Relaxed structures: amorphous SiO2/HfO2 with an oxide layer of 75% B and 25% Mg

Each slab has the added oxide between SiO2 below and HfO2 above. Learned potentials melted, quenched and relaxed it. DFT then relaxed only its middle, for up to 12 steps.

A slab (B6Hf24Mg2O107Si24), relaxed in r2SCAN:
163
Lattice="10.5 0 0 0 10.5 0 0 0 29" pbc="T T F"
O 2.17 0.05 5.521
O 4.675 0.869 5.546
O 9.89 1.242 5.48
O 7.197 1.579 5.723
O 4.207 8.718 5.882
O 5.341 3.475 6.001
Si 0.76 0.581 6.173
Si 3.661 10.243 6.151
Si 5.706 1.906 6.266
O 4.379 6.017 6.26
O 2.787 3.875 6.362
Si 8.631 1.666 6.473
Si 4.265 4.461 6.715
Si 4.683 7.5 6.873
O 0.191 9.733 6.88
O 0.354 4.46 7.031
O 1.183 1.843 7.098
O 8.65 3.185 7.062
O 6.298 7.531 7.134
Si 1.56 3.396 7.31
O 8.454 5.859 7.437
O 8.646 0.603 7.716
Si 9.352 4.511 7.666
O 3.704 10.429 7.776
O 5.608 1.663 7.883
Si 7.62 7.162 8.021
O 8.622 8.437 8.018
Si 9.533 9.768 8.022
O 3.813 7.754 8.228
O 4.452 4.374 8.339
Si 4.726 0.668 8.806
O 2.054 3.38 8.855
O 9.582 4.357 9.262
O 7.359 6.69 9.511
O 9.955 9.958 9.553
O 5.677 10.174 9.612
O 1.545 0.8 9.756
O 3.953 1.694 9.777
Si 3.605 7.476 9.823
Si 4.69 4.63 9.917
Si 2.411 2.15 9.988
O 4.932 6.381 10.169
O 2.286 6.674 10.278
Si 0.103 0.611 10.488
O 9.994 2.116 10.476
O 6.058 4.025 10.47
Si 9.838 3.707 10.691
Si 6.492 6.845 10.818
O 3.909 8.744 10.766
O 3.406 4.524 10.867
O 0.661 4.57 11.113
Si 5.347 9.511 11.056
Si 2.045 5.36 11.308
O 6.413 8.333 11.297
O 2.232 2.434 11.549
O 8.526 3.891 11.611
Si 6.976 4.265 11.865
O 0.037 0.029 11.976
O 6.961 5.909 11.979
O 5.582 10.495 12.258
O 8.255 0.098 12.652
O 2.046 5.808 12.855
B 9.567 10.289 12.93
O 6.294 3.743 13.145
Si 2.412 2.262 13.176
Si 6.796 0.08 13.405
O 9.971 5.578 13.569
O 2.562 0.747 13.654
O 0.964 2.86 13.682
O 3.663 3.106 13.729
O 0.707 7.789 13.832
Si 0.98 6.222 14.033
O 9.976 9.777 14.114
O 6.413 1.357 14.214
B 8.899 5.595 14.268
O 6.767 9.316 14.401
B 0.546 8.984 14.511
Hf 5.364 2.931 14.765
B 0.372 2.466 14.856
O 9.522 2.778 14.938
O 7.863 5.702 14.933
O 4.229 9.37 15.178
O 1.217 5.675 15.512
O 1.331 9.296 15.55
Hf 2.94 0.303 15.603
Si 5.736 9.089 15.645
O 1.107 1.839 15.822
O 7.338 3.1 15.856
B 8.653 2.651 16.011
O 5.149 4.642 16.132
O 4.525 1.665 16.184
O 6.066 7.597 16.169
Hf 7.083 4.998 16.855
B 4.16 5.039 17.084
O 5.919 9.926 17.107
O 9.098 2.149 17.193
O 9.033 4.718 17.249
Hf 0.49 5.302 17.401
O 2.33 0.184 17.479
O 3.288 4.071 17.476
Mg 0.916 8.828 17.538
O 4.185 6.333 17.584
O 10.22 7.117 17.684
O 10.123 10.247 17.804
Hf 0.708 1.45 17.866
Hf 5.79 1.617 17.99
O 0.606 3.471 18.239
Hf 5.963 8.011 18.151
O 6.802 3.536 18.32
O 7.094 6.306 18.379
O 7.619 8.666 18.937
O 7.377 1.099 18.965
Hf 8.758 3.245 19.011
O 1.682 5.565 19.047
O 2.192 8.516 18.95
Hf 8.89 6.966 19.238
Hf 8.81 10.273 19.284
O 2.026 1.752 19.401
Hf 2.624 3.678 19.371
Hf 3.176 6.891 19.35
Mg 2.995 10.451 19.395
O 4.633 1.448 19.483
O 9.839 1.601 19.695
O 9.512 5.059 19.724
O 4.729 8.347 19.66
O 4.172 5.003 19.854
O 9.918 8.568 19.855
O 3.345 3.308 21.384
O 8.597 3.302 21.38
O 3.338 6.818 21.388
O 8.59 6.812 21.381
O 3.336 10.315 21.385
O 8.587 10.313 21.379
O 0.624 3.31 21.573
O 5.873 3.31 21.572
O 0.617 6.812 21.579
O 5.865 6.813 21.582
O 0.615 10.313 21.579
O 5.864 10.311 21.581
Hf 4.752 1.562 21.868
Hf 10.002 1.562 21.865
Hf 4.756 5.059 21.869
Hf 10.008 5.058 21.863
Hf 4.75 8.563 21.873
Hf 10.001 8.563 21.865
Hf 2.089 3.31 22.967
Hf 7.341 3.307 22.963
Hf 2.087 6.812 22.97
Hf 7.34 6.81 22.966
Hf 2.085 10.313 22.969
Hf 7.337 10.311 22.965
O 3.38 1.562 23.342
O 8.63 1.557 23.338
O 3.384 5.061 23.338
O 8.635 5.056 23.332
O 3.379 8.567 23.345
O 8.631 8.562 23.336
O 0.938 1.565 23.394
O 6.19 1.563 23.393
O 0.944 5.059 23.393
O 6.196 5.058 23.393
O 0.938 8.562 23.393
O 6.191 8.561 23.396

A slab (B6Hf24Mg2O107Si24), relaxed in r2SCAN:
163
Lattice="10.5 0 0 0 10.5 0 0 0 29" pbc="T T F"
O 2.688 8.373 5.456
O 5.634 8.903 5.496
O 8.114 7.74 5.553
O 8.917 5.226 5.788
O 0.233 7.231 5.777
O 9.83 2.774 6
O 2.514 5.866 6.126
O 7.098 3.295 6.204
Si 9.237 6.753 6.216
Si 4.132 8.754 6.158
O 1.936 1.716 6.276
Si 1.753 7.309 6.303
Si 7.04 8.724 6.3
O 4.945 4.82 6.446
O 4.581 2.198 6.466
Si 8.638 3.799 6.501
O 7.721 10.191 6.519
Si 0.407 1.832 6.828
O 3.812 10.216 6.766
O 10.269 0.332 6.872
Si 5.612 3.394 6.87
Si 3.354 1.25 6.977
Si 3.883 5.871 7.021
O 4.424 7.41 7.046
Si 8.854 0.055 7.632
O 9.16 6.843 7.839
O 6.888 8.104 7.821
O 1.863 7.658 7.923
O 8.757 3.938 8.128
O 0.353 2.418 8.366
O 3.043 1.366 8.546
O 8.46 1.379 8.482
O 5.71 3.415 8.474
O 3.432 5.638 8.576
Si 8.254 7.881 8.693
O 9.001 9.326 8.676
Si 9.342 2.672 8.959
Si 2.546 6.866 9.201
Si 3.191 1.69 10.101
Si 5.59 3.552 10.085
O 1.33 6.2 10.1
O 7.912 7.354 10.135
O 3.384 7.772 10.266
O 4.117 2.97 10.424
O 9.322 2.759 10.541
O 5.78 5.041 10.697
O 3.797 0.379 10.842
O 1.742 1.904 10.786
O 6.736 2.7 10.85
O 10.385 0.123 11.592
Si 8.124 2.537 11.641
Si 0.808 6.29 11.643
Si 8.348 7.485 11.679
O 9.89 7.039 11.781
Si 3.452 7.634 11.905
Si 0.999 1.21 12.028
Si 5.871 5.664 12.203
O 8.258 9.01 12.178
O 8.098 1.092 12.33
O 0.566 4.846 12.333
Si 3.699 0.108 12.431
O 7.231 6.547 12.403
O 4.557 6.576 12.369
O 1.974 7.151 12.414
O 3.882 9.021 12.635
Si 9.103 10.336 12.621
O 8.605 3.67 12.721
O 2.133 0.399 12.954
O 0.393 2.338 12.993
O 4.757 1.143 13.099
Si 10.177 3.779 13.175
O 5.801 4.497 13.311
O 9.674 10.257 14.086
B 4.845 1.59 14.412
B 5.986 3.986 14.58
O 10.178 4.119 14.739
O 8.727 7.034 14.664
B 7.543 7.431 14.681
Mg 0.914 9.967 14.72
O 5.584 2.674 14.804
O 6.353 7.882 14.833
O 4.167 0.842 15.295
O 6.52 4.727 15.589
O 0.882 8.313 15.807
B 0.39 3.975 15.906
Mg 9.999 6.884 16.146
O 2.002 0.244 16.202
B 3.483 0.187 16.314
O 0.698 2.785 16.471
O 0.723 5.185 16.497
O 3.85 9.256 16.458
Hf 5.82 8.65 16.692
O 7.901 8.884 16.784
O 6.549 0.281 16.885
B 7.826 10.181 17.022
O 5.704 6.855 17.431
Hf 1.896 8.732 17.383
Hf 6.813 5.114 17.538
O 8.554 6.295 17.539
O 8.729 0.51 17.634
O 3.674 0.795 17.658
O 5.642 3.327 17.737
Hf 1.764 1.748 17.843
O 8.213 3.481 17.824
O 3.079 6.996 17.786
O 2.749 3.622 17.986
Hf 6.964 1.885 18.15
Hf 1.801 5.48 18.223
O 0.571 7.346 18.243
O 0.961 10.204 18.507
O 5.488 8.953 18.81
O 0.252 2.05 19.167
Hf 4.497 7.056 19.246
Hf 4.327 3.495 19.307
O 5.52 5.255 19.29
Hf 9.388 6.882 19.256
Hf 4.303 0.01 19.433
Hf 9.732 0.14 19.378
Hf 9.445 3.583 19.413
O 0.237 5.112 19.394
O 5.603 1.616 19.578
O 8.8 8.819 19.714
O 2.993 1.759 19.834
O 8.284 1.76 19.84
O 3.134 8.811 19.805
O 8.226 5.261 19.894
O 3.085 5.356 19.851
O 4.258 0.036 21.484
O 9.507 0.038 21.483
O 4.253 3.546 21.482
O 9.504 3.538 21.484
O 4.259 7.038 21.482
O 9.508 7.041 21.481
O 1.731 0.04 21.679
O 6.981 0.038 21.675
O 1.728 3.539 21.679
O 6.978 3.539 21.678
O 1.734 7.041 21.673
O 6.983 7.04 21.681
Hf 2.844 1.79 21.968
Hf 8.095 1.79 21.968
Hf 2.847 5.29 21.966
Hf 8.095 5.289 21.967
Hf 2.85 8.79 21.968
Hf 8.1 8.79 21.969
Hf 0.262 0.037 23.067
Hf 5.515 0.037 23.066
Hf 0.258 3.538 23.068
Hf 5.507 3.539 23.065
Hf 0.265 7.039 23.063
Hf 5.512 7.039 23.067
O 4.218 1.795 23.436
O 9.467 1.79 23.441
O 4.215 5.292 23.442
O 9.468 5.292 23.438
O 4.223 8.789 23.442
O 9.474 8.791 23.441
O 1.408 1.788 23.495
O 6.658 1.788 23.491
O 1.408 5.29 23.489
O 6.657 5.288 23.492
O 1.414 8.788 23.49
O 6.664 8.791 23.493

A slab (B6Hf24Mg2O107Si24), relaxed in r2SCAN:
163
Lattice="10.5 0 0 0 10.5 0 0 0 29" pbc="T T F"
O 8.064 9.692 5.417
O 6.904 7.275 5.658
O 8.141 2.042 5.858
O 1.685 6.778 5.928
O 9.667 7.594 5.933
O 1.143 9.414 5.922
O 4.306 6.373 6.055
Si 8.178 8.204 6.122
O 1.596 1.596 6.236
O 2.412 4.269 6.296
Si 8.206 0.493 6.412
Si 0.683 7.931 6.456
O 10.346 3.455 6.611
Si 2.838 5.842 6.582
Si 5.647 7.048 6.711
Si 0.858 0.258 6.804
O 9.749 0.4 6.926
Si 1.409 3.101 6.869
Si 8.802 3.103 6.935
O 8.108 4.556 7.11
O 5.395 8.51 7.44
O 6.993 0.261 7.507
O 7.948 8.412 7.743
O 6.148 6.028 7.859
O 0.767 7.976 8.086
O 2.857 6.079 8.176
Si 6.639 9.309 8.175
O 8.52 2.298 8.332
O 1.36 10.481 8.327
Si 7.375 5.182 8.427
O 1.627 2.932 8.456
Si 0.899 9.18 9.177
O 6.852 3.969 9.361
O 8.355 5.951 9.456
Si 7.756 2.691 9.676
O 3.628 4.176 9.7
Si 3.375 5.782 9.665
O 6.361 9.49 9.699
Si 2.576 2.938 9.801
O 9.87 9.32 9.808
O 3.391 1.569 10.132
O 4.691 6.602 10.144
O 1.916 8.999 10.393
O 2.222 6.266 10.685
O 10.372 4.986 10.807
O 7.977 1.973 11
Si 9.003 5.827 10.961
O 1.622 3.176 11.066
Si 9.35 8.98 11.326
Si 6.286 9.687 11.296
O 9.225 7.346 11.497
O 5.401 0.517 11.566
Si 3.865 1.119 11.653
Si 5.08 6.952 11.702
O 7.881 9.628 11.728
Si 0.718 4.169 11.943
O 5.337 8.526 11.869
O 8.268 4.742 11.964
O 6.432 6.214 12.027
Si 1.684 9.356 11.984
O 0.077 9.622 12.204
O 2.758 0.051 12.252
Si 2.355 6.476 12.303
O 3.963 2.49 12.492
O 3.926 6.356 12.66
O 1.941 7.963 12.774
Mg 8.587 2.155 12.878
O 10.325 3.17 12.86
O 1.477 5.257 12.887
Si 7.055 5.11 13.017
O 6.099 3.837 13.236
Si 4.812 2.964 13.82
B 0.346 2.229 13.87
O 9.95 1.256 14.074
O 7.764 5.678 14.343
O 5.282 1.493 14.366
O 1.544 2.427 14.375
O 7.601 1.829 14.483
O 6.322 7.547 14.451
B 6.517 1.029 14.698
O 3.967 3.788 14.879
B 7.408 6.889 14.928
O 6.801 10.295 15.212
O 1.868 10.212 15.28
O 10.092 9.472 15.49
O 0.62 4.586 15.648
B 3.082 0.118 15.79
Hf 8.817 0.687 15.859
Hf 2.288 3.365 15.957
O 8.063 7.422 16.008
B 0.849 9.667 15.996
O 4.09 9.703 15.999
Hf 5.708 8.528 16.108
O 3.348 1.381 16.209
B 0.972 5.464 16.588
O 9.824 1.954 16.877
O 2.268 5.354 17.076
O 5.292 6.889 17.092
O 6.754 1.806 17.209
O 0.213 6.372 17.332
Hf 9.504 8.089 17.28
O 0.998 9.225 17.303
O 8.688 9.936 17.509
Hf 4.928 0.847 17.651
O 6.09 9.618 17.739
O 1.728 2.746 17.819
O 4.637 2.696 18.477
O 3.396 0.274 18.815
Hf 10.099 2.474 18.756
O 8.615 3.916 18.843
Hf 4.832 6.455 18.936
O 3.113 7.621 18.945
O 8.415 7.761 18.861
Hf 6.929 2.739 18.989
Hf 1.671 6.166 19.048
Hf 1.902 9.601 19.162
Hf 7.491 9.838 19.157
O 8.512 1.291 19.315
Hf 2.896 3.031 19.36
O 3.373 4.937 19.384
O 6.142 4.742 19.503
Mg 7.972 5.814 19.459
O 6.023 0.844 19.624
O 0.764 0.854 19.612
O 0.778 4.307 19.632
O 0.658 7.902 19.627
O 5.914 7.876 19.722
O 1.986 2.684 21.263
O 7.242 2.68 21.271
O 1.991 6.179 21.263
O 7.242 6.174 21.268
O 1.986 9.677 21.262
O 7.236 9.683 21.27
O 4.712 2.68 21.456
O 9.962 2.684 21.467
O 4.714 6.18 21.465
O 9.963 6.183 21.46
O 4.71 9.682 21.465
O 9.956 9.68 21.454
Hf 0.572 0.93 21.743
Hf 0.577 4.434 21.748
Hf 0.576 7.933 21.745
Hf 5.827 0.932 21.754
Hf 5.829 4.429 21.751
Hf 5.824 7.931 21.751
Hf 3.239 2.679 22.847
Hf 3.235 9.68 22.849
Hf 8.49 2.681 22.858
Hf 3.238 6.179 22.851
Hf 8.492 6.18 22.853
Hf 8.49 9.679 22.852
O 1.939 0.93 23.215
O 7.192 0.934 23.23
O 1.941 4.435 23.226
O 7.193 4.43 23.229
O 1.943 7.932 23.22
O 7.195 7.929 23.221
O 4.381 0.934 23.275
O 9.634 0.926 23.271
O 4.383 4.426 23.27
O 9.636 4.435 23.276
O 4.384 7.929 23.275
O 9.637 7.932 23.273

A slab (B6Hf24Mg2O107Si24), relaxed in r2SCAN:
163
Lattice="10.5 0 0 0 10.5 0 0 0 29" pbc="T T F"
O 3.106 8.949 5.437
O 0.48 10.253 5.466
O 5.95 8.423 5.588
O 4.925 0.256 5.918
O 8.492 9.428 6.025
Si 4.584 9.181 6.115
O 8.967 1.576 6.166
Si 1.683 9.349 6.16
Si 9.61 0.079 6.345
O 7.892 6.78 6.263
Si 7.364 8.308 6.432
O 0.907 7.991 6.553
O 6.48 2.259 6.681
O 8.209 4.13 6.857
O 10.202 5.732 6.976
Si 5.309 1.259 7.122
Si 8.014 2.541 7.088
Si 8.597 5.654 7.207
O 3.987 2.076 7.49
O 2.145 10.183 7.472
Si 0.682 6.831 7.632
O 4.511 8.769 7.709
O 10.131 0.107 7.902
O 2.105 6.207 8.004
O 7.072 8.589 8.016
O 5.833 0.377 8.384
Si 1.116 0.447 8.465
O 1.533 2.036 8.45
O 8.243 2.182 8.66
Si 3.064 2.583 8.688
Si 5.747 9.278 8.654
O 3.358 4.165 8.756
O 8.265 6.064 8.757
O 0.012 7.313 9.037
Si 2.675 5.5 9.323
Si 9.222 6.761 9.853
O 1.087 10.174 9.867
O 3.798 6.484 10.021
Si 8.372 1.619 10.15
O 5.604 8.837 10.148
O 8.02 0.027 10.162
O 3.251 2.015 10.254
O 1.619 5.17 10.493
O 8.527 8.002 10.633
O 9.828 1.764 10.85
O 9.445 5.662 11.01
O 3.308 9.891 11.03
O 7.354 2.322 11.197
Si 8.302 9.453 11.315
Si 1.726 9.806 11.313
Si 4.807 9.518 11.379
Si 4.392 6.607 11.533
O 5.52 0.455 11.573
O 5.914 6.057 11.603
O 4.944 3.104 11.712
Si 3.457 2.429 11.838
Si 6.039 1.944 12.01
O 1.272 8.464 12.01
Si 1.973 5.003 12.076
O 1.303 0.637 12.227
Si 10.236 1.04 12.267
O 2.294 3.44 12.319
O 4.653 8.116 12.254
O 9.522 10.001 12.265
O 7.137 9.147 12.387
O 3.304 5.846 12.476
Si 9.588 5.538 12.63
Hf 6.965 7.235 12.77
O 0.689 5.432 12.948
O 3.694 1.476 13.211
O 8.727 4.342 13.217
O 9.005 6.991 13.206
Mg 0.035 8.41 13.46
O 6.051 1.804 13.647
O 9.711 1.787 13.551
B 4.801 1.334 14.037
O 5.969 6.981 14.366
Hf 9.396 3.272 14.879
O 4.695 0.706 15.253
O 0.506 8.824 15.347
O 9.827 5.299 15.402
O 1.985 6.96 15.503
O 6.511 9.596 15.566
O 0.443 2.508 15.837
O 3.547 5.226 15.934
Hf 5.415 6.044 15.927
B 5.575 10.466 15.997
O 7.255 5.307 16.068
B 1.309 8.018 16.097
O 8.098 2.888 16.311
B 2.429 5.947 16.268
Si 8.732 6.029 16.276
B 1.512 2.038 16.486
O 8.519 7.618 16.548
O 2.676 2.737 16.56
Mg 0.141 9.813 17.089
O 1.409 0.845 17.261
O 5.523 7.415 17.267
O 5.53 0.005 17.419
O 1.429 8.256 17.444
Hf 7.193 8.957 17.375
O 1.944 5.617 17.532
O 8.764 10.242 17.646
O 5.367 4.706 17.751
O 8.952 5.41 17.791
Hf 7.446 3.908 17.877
Hf 3.36 3.991 17.912
O 6.893 2.238 18.837
O 9.41 3.004 18.857
O 1.321 3.134 18.911
O 3.85 2.34 18.961
B 0.082 3.706 19.113
O 7.172 7.727 19.111
Hf 5.297 0.95 19.212
Hf 8.702 1.044 19.199
Hf 1.974 1.173 19.217
Hf 5.303 6.489 19.199
Hf 1.88 6.909 19.175
O 3.69 7.657 19.302
Hf 8.86 6.652 19.376
O 0.018 7.652 19.503
O 0.116 0.311 19.634
O 0.048 4.965 19.704
O 3.542 5.165 19.653
O 7.131 5.167 19.698
O 7.065 10.381 19.727
O 3.533 10.456 19.712
O 1.826 1.108 21.35
O 5.327 1.108 21.353
O 8.827 1.109 21.353
O 1.828 6.36 21.359
O 5.327 6.356 21.356
O 8.831 6.36 21.356
O 1.831 3.833 21.548
O 5.329 3.829 21.55
O 5.33 9.079 21.548
O 8.829 9.081 21.55
O 8.83 3.833 21.553
O 1.83 9.081 21.551
Hf 0.08 4.948 21.841
Hf 3.58 4.946 21.838
Hf 7.08 4.945 21.838
Hf 0.079 10.196 21.834
Hf 3.581 10.194 21.833
Hf 7.081 10.195 21.837
Hf 1.83 2.357 22.936
Hf 5.329 2.357 22.939
Hf 8.83 2.357 22.939
Hf 1.829 7.61 22.944
Hf 5.329 7.608 22.94
Hf 8.829 7.609 22.941
O 0.079 1.062 23.306
O 3.579 1.062 23.304
O 7.08 1.062 23.311
O 0.078 6.314 23.314
O 3.581 6.312 23.312
O 7.08 6.313 23.309
O 0.082 3.503 23.363
O 3.579 3.503 23.364
O 7.078 3.503 23.365
O 0.079 8.756 23.363
O 3.581 8.755 23.364
O 7.078 8.754 23.364

A slab (B6Hf24Mg2O107Si24), relaxed in r2SCAN:
163
Lattice="10.5 0 0 0 10.5 0 0 0 28" pbc="T T F"
O 5.563 3.87 5.019
O 8.309 4.967 5.034
O 2.836 3.386 5.254
O 0.028 6.51 5.293
O 0.514 9.245 5.409
O 0.252 3.848 5.517
O 1.137 1.319 5.711
Si 7.028 4.199 5.721
Si 9.777 5.136 5.755
O 6.629 0.207 5.914
O 9.182 0.542 5.933
O 7.637 2.713 5.929
Si 4.324 3.213 5.896
O 4.456 1.588 6.024
Si 1.472 2.885 5.99
Si 0.607 7.782 6.123
O 4.326 9.26 6.073
Si 0.201 0.11 6.244
Si 7.81 1.194 6.429
O 2.194 7.564 6.441
Si 5.103 0.162 6.466
O 6.644 5.121 7.016
Si 3.623 8.075 7.012
O 4.559 6.758 7.225
O 4.365 4.037 7.318
O 9.522 5.233 7.343
O 10.154 7.907 7.446
O 1.792 2.909 7.581
Si 5.218 5.362 7.784
O 0.399 10.289 7.865
O 7.838 1.337 8.031
O 5.194 0.178 8.073
O 3.38 8.829 8.437
Si 10.381 8.952 8.678
O 10.225 1.968 8.883
Si 9.61 4.88 8.909
Si 1.131 2.803 9.046
Si 8.664 2.149 9.18
O 8.435 3.781 9.213
Si 4.511 9.731 9.161
O 0.565 4.322 9.348
O 5.414 5.39 9.377
O 9.062 9.254 9.621
O 0.886 8.126 9.679
O 5.573 8.625 9.671
O 9.536 6.21 9.854
O 2.067 2.214 10.146
O 4.114 0.132 10.443
O 8.323 1.584 10.675
Si 0.175 7.036 10.659
O 3.166 5.133 10.763
Si 4.758 5.307 10.841
O 7.396 7.674 11.101
Si 5.851 8.075 11.147
Si 8.583 8.761 11.107
O 5.036 6.753 11.58
O 5.243 4.077 11.727
O 1.114 6.272 11.668
O 9.857 7.968 11.754
Mg 1.511 1.737 11.855
Si 4.686 0.229 11.956
O 10.179 2.709 12.096
Si 2.295 5.278 12.121
O 1.115 10.311 12.11
Si 8.621 2.191 12.158
O 5.362 9.243 12.206
O 8.091 9.846 12.155
O 5.603 1.505 12.271
O 7.543 3.344 12.425
O 1.587 3.848 12.518
B 2.288 9.872 12.561
Si 5.981 3.058 12.717
O 3.289 0.423 12.85
B 0.203 3.832 12.753
O 2.604 8.58 12.813
Mg 0.451 8.618 13.341
O 10.002 4.692 13.435
O 3.122 5.842 13.355
O 8.6 1.312 13.509
Si 8.216 10.258 13.743
Hf 3.992 7.51 14.051
O 5.602 3.283 14.252
O 9.351 9.367 14.394
O 6.809 10.198 14.508
O 5.782 6.86 14.564
O 1.415 9.921 14.743
O 4.56 9.571 14.824
O 2.228 2.317 14.998
O 0.191 7.329 14.967
O 7.89 5.839 15.072
Hf 3.052 0.485 15.299
Hf 9.896 5.58 15.28
B 6.592 6.065 15.347
B 5.845 9.729 15.359
B 2.078 3.515 15.659
O 0.962 4.253 15.764
O 3.115 7.461 15.758
Hf 0.172 9.165 16.077
Hf 5.163 3.26 16.169
O 4.487 1.441 16.318
O 3.236 4.006 16.413
O 5.967 5.435 16.476
O 6.096 9.436 16.651
O 9.635 0.087 16.882
O 2.442 9.95 17.03
O 9.536 5.723 17.252
O 6.539 3.086 17.561
Hf 2.851 7.881 17.591
O 0.624 8.13 17.811
O 1.983 6.16 17.963
O 2.255 2.329 18.205
B 7.606 3.336 18.383
Hf 2.535 4.275 18.441
O 4.643 7.415 18.362
O 8.64 2.472 18.473
Hf 6.033 5.821 18.526
Hf 6.095 9.007 18.549
O 7.209 7.377 18.58
Hf 9.329 0.671 18.706
Hf 10.482 6.373 18.698
Hf 2.551 0.552 18.777
O 7.578 4.519 19.127
O 4.357 4.634 19.126
O 4.244 9.917 19.154
O 7.777 10.029 19.173
O 0.739 10.413 19.225
O 0.714 4.569 19.284
O 2.534 0.777 20.846
O 6.039 0.774 20.845
O 9.537 0.778 20.846
O 2.543 6.027 20.859
O 6.042 6.026 20.859
O 9.545 6.031 20.865
O 6.041 3.499 21.047
O 2.543 8.747 21.042
O 6.041 8.745 21.043
O 2.538 3.5 21.05
O 9.541 3.504 21.054
O 9.542 8.75 21.051
Hf 0.791 4.618 21.346
Hf 4.291 4.615 21.339
Hf 7.79 4.618 21.344
Hf 0.793 9.866 21.327
Hf 4.292 9.864 21.325
Hf 7.79 9.863 21.329
Hf 2.538 2.025 22.433
Hf 6.039 2.025 22.432
Hf 9.538 2.025 22.435
Hf 2.544 7.281 22.441
Hf 6.042 7.279 22.441
Hf 9.544 7.282 22.447
O 0.786 0.731 22.802
O 4.289 0.732 22.797
O 7.787 0.731 22.802
O 0.799 5.985 22.822
O 4.294 5.984 22.814
O 7.792 5.984 22.819
O 0.788 3.172 22.868
O 4.289 3.173 22.863
O 7.787 3.172 22.866
O 0.796 8.428 22.861
O 4.292 8.429 22.861
O 7.79 8.427 22.863

A slab (B6Hf24Mg2O107Si24), relaxed in r2SCAN:
163
Lattice="10.5 0 0 0 10.5 0 0 0 28" pbc="T T F"
O 8.124 0.929 5.001
O 7.974 6.078 5.145
O 9.106 3.44 5.201
O 7.489 8.835 5.218
O 5.513 0.102 5.314
O 0.269 1.223 5.273
Si 9.298 1.867 5.639
Si 7.098 10.354 5.662
O 2.879 0.58 5.813
O 4.642 2.486 5.906
Si 8.251 4.642 5.923
O 5.643 7.14 5.938
Si 7.268 7.373 5.898
O 6.774 4.021 6.123
O 1.047 9.253 6.077
Si 1.318 0.357 6.193
Si 4.408 0.924 6.197
O 4.247 4.987 6.16
O 2.831 7.26 6.257
Si 5.257 3.793 6.592
Si 4.265 6.544 6.58
Si 1.547 7.996 6.984
O 7.22 0.104 7.274
O 9.171 1.807 7.259
O 9.016 5.047 7.312
O 0.276 7.023 7.266
O 8.074 7.434 7.332
O 1.049 0.831 7.73
O 4.71 0.629 7.787
Si 9.333 6.546 7.886
O 5.75 8.758 8.091
O 5.366 3.629 8.205
O 4.401 6.579 8.202
Si 6.03 10.327 8.328
Si 10.263 1.562 8.411
O 2.059 8.61 8.391
O 2.837 3.448 8.764
O 0.247 3.043 8.948
Si 5.182 7.624 9.124
Si 4.341 3.21 9.396
O 9.126 6.697 9.49
O 6.547 0.272 9.749
O 9.885 0.76 9.796
Si 1.554 3.473 9.788
O 4.237 1.67 9.945
O 6.402 6.897 9.896
Si 2.518 8.687 9.917
O 4.092 8.299 10.115
O 2.336 10.225 10.349
O 1.397 4.928 10.506
Si 7.891 7.175 10.464
O 1.551 7.637 10.684
O 7.989 8.788 10.734
Si 3.007 1.106 10.835
O 4.744 4.011 10.757
O 1.913 2.301 10.878
Si 7.155 10.136 11.09
Si 9.755 0.813 11.441
Si 1.62 6.215 11.476
O 8.179 0.65 11.761
O 8.218 6.562 11.907
O 10.098 2.31 12.006
O 3.112 6.228 12.142
O 5.909 9.97 12.089
Si 5.402 3.708 12.232
O 3.578 0.816 12.311
O 5.826 2.145 12.383
O 6.673 4.668 12.392
O 10.492 10.176 12.361
O 0.573 6.358 12.692
Si 5.135 0.722 12.785
Mg 9.682 7.74 12.918
B 10.296 2.635 13.311
Si 7.377 5.854 13.346
O 4.228 3.945 13.363
B 3.291 6.308 13.478
O 6.327 7.112 13.454
O 0.329 3.818 13.681
O 8.87 6.275 14.104
O 4.047 7.204 14.113
O 5.074 0.411 14.334
O 9.989 1.708 14.305
B 3.235 4.123 14.264
O 2.587 5.369 14.299
B 5.38 7.469 14.353
Hf 0.436 10.242 14.435
Hf 0.089 5.502 14.623
O 0.038 8.34 14.629
O 6.973 5.025 14.79
O 2.18 0.335 14.943
O 2.816 3.221 15.194
O 5.672 8.081 15.515
Hf 3.857 1.286 15.577
O 9.065 4.144 15.649
B 7.764 4.656 15.807
O 5.41 2.549 15.864
O 10.025 0.105 16.277
Hf 9.63 2.213 16.329
O 0.818 5.471 16.629
O 4.335 10.399 16.995
Hf 2.219 3.969 17.148
O 7.252 4.707 17.087
O 4.121 4.897 17.15
O 0.683 2.738 17.276
Hf 5.633 8.791 17.298
O 7.486 9.617 17.297
O 8.105 1.994 17.515
Hf 5.672 3.515 17.478
Hf 9.543 9.079 17.549
O 3.359 2.322 17.685
O 9.093 7.176 17.939
O 3.362 7.915 18.085
O 0.971 8.231 18.159
O 5.906 7.153 18.348
B 2.262 8.687 18.404
Hf 0.209 6.084 18.59
Hf 7.398 0.643 18.741
Mg 7.55 5.922 18.733
Hf 4.212 6.124 18.743
Hf 4.038 0.814 18.777
O 5.764 1.951 18.792
O 2.17 5.074 18.965
O 2.46 9.891 19.068
O 5.668 4.762 19.247
O 9.325 4.894 19.191
O 5.667 9.962 19.18
O 9.178 10.088 19.166
O 0.484 0.775 20.838
O 3.984 0.782 20.834
O 7.484 0.782 20.836
O 0.488 6.025 20.841
O 3.985 6.033 20.839
O 7.484 6.034 20.842
O 0.486 3.499 21.032
O 3.985 3.507 21.035
O 7.488 3.508 21.029
O 0.485 8.749 21.023
O 3.986 8.755 21.037
O 7.484 8.756 21.035
Hf 2.235 4.62 21.324
Hf 5.736 4.625 21.32
Hf 9.239 4.622 21.323
Hf 2.234 9.869 21.316
Hf 5.734 9.872 21.322
Hf 9.236 9.871 21.317
Hf 0.484 2.031 22.423
Hf 3.984 2.034 22.42
Hf 7.485 2.038 22.419
Hf 0.485 7.286 22.421
Hf 3.984 7.284 22.425
Hf 7.484 7.287 22.426
O 2.233 0.739 22.788
O 5.732 0.744 22.791
O 9.234 0.741 22.79
O 5.737 3.184 22.844
O 9.235 3.183 22.849
O 2.238 5.992 22.796
O 5.733 5.993 22.794
O 9.235 5.993 22.794
O 2.23 8.434 22.847
O 9.239 8.436 22.846
O 2.233 3.181 22.852
O 5.735 8.435 22.853
